Relaxed structures: Fm-3m Cs2TeCl6(110) on Fm-3m PbSe(110)

1 cell of Cs2TeCl6(110) on 3 of PbSe(110), with [1-10] along [1-1-2]; the film is strained by +2.5% and +2.5% in the plane and −1.2% along its normal. The learned potential PET-MAD placed the film on the substrate, for up to three pairs of terminations. DFT then relaxed up to 6 Å on each side of the interface, with the rest of the substrate held and the rest of the film rigid, and the same atoms of each slab alone.

The strained slab of Fm-3m Cs2TeCl6(110) alone (30 Cl, 10 Cs and 5 Te atoms), relaxed in r2SCAN+rVV10:
45
Lattice="4.3452 6.145 0 -8.6904 6.145 0 0 0 32" pbc="T T F"
Cl -5.556 6.626 7.007
Cl -3.378 9.692 7.006
Te -4.464 8.16 8.693
Cl 2.139 3.495 8.767
Cs -4.617 3.668 8.85
Cl -2.37 6.684 8.764
Cs 0.043 0.368 8.863
Cl -1.246 3.478 10.536
Cl 1.015 6.705 10.53
Cl -5.505 6.688 10.571
Cl -3.417 9.63 10.566
Cl -0.207 0.534 12.4
Te -2.292 2.019 12.37
Cl -4.374 3.505 12.397
Cs 2.058 3.555 12.368
Cs -2.286 6.631 12.364
Cl -1.228 3.5 14.158
Cl -5.528 6.681 14.215
Cl 0.992 6.68 14.16
Cl -3.401 9.646 14.216
Cs -0.104 0.468 16.001
Cl 2.122 3.49 16.002
Cs -4.474 3.566 16.002
Cl -2.355 6.695 16
Te -4.463 8.162 16.001
Cl -1.228 3.5 17.843
Cl -5.526 6.68 17.787
Cl 0.99 6.681 17.842
Cl -3.401 9.645 17.785
Cl -0.183 0.55 19.627
Te -2.291 2.017 19.628
Cl -4.396 3.49 19.629
Cs 2.044 3.566 19.629
Cs -2.276 6.614 19.628
Cl -5.504 6.688 21.431
Cl -3.43 9.635 21.434
Cl -1.265 3.487 21.463
Cl 1.028 6.695 21.465
Cs -4.629 3.668 23.15
Cs 0.047 0.372 23.159
Cl 2.129 3.494 23.232
Cl -2.371 6.689 23.232
Te -4.466 8.162 23.304
Cl -5.547 6.621 24.99
Cl -3.383 9.695 24.994
